Relaxed surfaces of ZrCoSn (Pnma)

Miller indices refer to the conventional cell with roughly a = 6.9 Å, b = 4.4 Å, c = 7.3 Å. A slab's termination, or an adsorbate's site, needn't be the most stable one. Unless it was free, the lattice is the bulk crystal's, which may come from another functional.

A (101) slab with N added as an adsorbate (16 Co, 1 N, 16 Sn and 16 Zr atoms, net moment 5.4 μB), relaxed in RPBE with the first 24 atoms held:
49
Lattice="8.7301 0 0 0 10.2279 0 0 0 23.4921" pbc="T T F"
Sn 3.274 2.078 6.135
Sn 7.639 2.078 6.135
Zr 1.091 4.221 6.703
Zr 5.456 4.221 6.703
Zr 3.274 9.291 6.709
Zr 7.639 9.291 6.709
Sn 3.274 6.274 6.935
Sn 7.639 6.274 6.935
Co 1.091 7.607 7.109
Co 5.456 7.607 7.109
Co 1.091 1.699 7.594
Co 5.456 1.699 7.594
Co 3.274 3.838 8.2
Co 7.639 3.838 8.2
Sn 1.091 9.559 8.768
Sn 5.456 9.559 8.768
Co 3.274 8.1 8.952
Co 7.639 8.1 8.952
Zr 3.274 1.264 9.3
Zr 7.639 1.264 9.3
Zr 1.091 6.375 9.323
Zr 5.456 6.375 9.323
Sn 1.091 3.362 9.661
Sn 5.456 3.362 9.661
Sn 3.274 6.878 11.314
Sn 7.639 6.942 11.322
Zr 7.639 3.921 11.618
Zr 3.274 3.844 11.677
Zr 1.115 9.012 11.718
Zr 5.433 9.012 11.718
Sn 7.639 0.729 12.101
Co 1.084 2.135 12.051
Co 5.463 2.135 12.051
Sn 3.274 0.724 12.451
Co 1.092 6.407 12.745
Co 5.456 6.407 12.745
Co 3.274 8.493 13.387
Co 7.639 8.619 13.391
Co 3.274 2.802 13.883
Co 7.639 2.784 13.874
Sn 1.091 3.982 13.993
Sn 5.457 3.982 13.993
Zr 7.639 6.021 14.225
Zr 3.274 6.006 14.276
Zr 0.674 0.814 14.498
Zr 5.874 0.814 14.498
Sn 1.099 8.074 14.867
Sn 5.448 8.074 14.866
N 7.639 1.326 15.268

A (101) slab (16 Co, 16 Sn and 16 Zr atoms, net moment 6.2 μB), relaxed in RPBE with the first 24 atoms held:
48
Lattice="8.7301 0 0 0 10.2279 0 0 0 23.4921" pbc="T T F"
Sn 3.274 2.078 6.135
Sn 7.639 2.078 6.135
Zr 1.091 4.221 6.703
Zr 5.456 4.221 6.703
Zr 3.274 9.291 6.709
Zr 7.639 9.291 6.709
Sn 3.274 6.274 6.935
Sn 7.639 6.274 6.935
Co 1.091 7.607 7.109
Co 5.456 7.607 7.109
Co 1.091 1.699 7.594
Co 5.456 1.699 7.594
Co 3.274 3.838 8.2
Co 7.639 3.838 8.2
Sn 1.091 9.559 8.768
Sn 5.456 9.559 8.768
Co 3.274 8.1 8.952
Co 7.639 8.1 8.952
Zr 3.274 1.264 9.3
Zr 7.639 1.264 9.3
Zr 1.091 6.375 9.323
Zr 5.456 6.375 9.323
Sn 1.091 3.362 9.661
Sn 5.456 3.362 9.661
Sn 3.274 6.864 11.33
Sn 7.639 6.866 11.33
Zr 3.274 3.852 11.669
Zr 7.639 3.854 11.667
Zr 1.093 8.961 11.692
Zr 5.455 8.961 11.692
Co 1.09 2.128 12.041
Co 5.457 2.128 12.041
Sn 3.274 0.67 12.227
Sn 7.639 0.668 12.221
Co 1.09 6.388 12.79
Co 5.457 6.388 12.79
Co 3.274 8.527 13.397
Co 7.639 8.531 13.4
Co 3.274 2.623 13.883
Co 7.639 2.614 13.884
Sn 1.089 3.954 14.054
Sn 5.459 3.954 14.054
Zr 1.088 0.939 14.283
Zr 5.46 0.939 14.283
Zr 3.274 6.006 14.288
Zr 7.639 6.01 14.287
Sn 1.092 8.149 14.855
Sn 5.456 8.149 14.855
